Relaxed surfaces of CuAlZr4 (P4/mmm)

Miller indices refer to the conventional cell with roughly a = 3.3 Å, c = 11.2 Å. A slab's termination, or an adsorbate's site, needn't be the most stable one. Unless it was free, the lattice is the bulk crystal's, which may come from another functional.

A (001) slab (1 Al, 1 Cu and 4 Zr atoms), relaxed in r2SCAN with the first 2 atoms held:
6
Lattice="3.1447 0 0 0 3.1447 0 0 0 24.8537" pbc="T T F"
Zr 0 0 11.52
Zr 1.572 1.572 13.812
Zr 0 0 7.539
Al 1.572 1.572 9.439
Cu 0 0 15.588
Zr 1.572 1.572 17.288
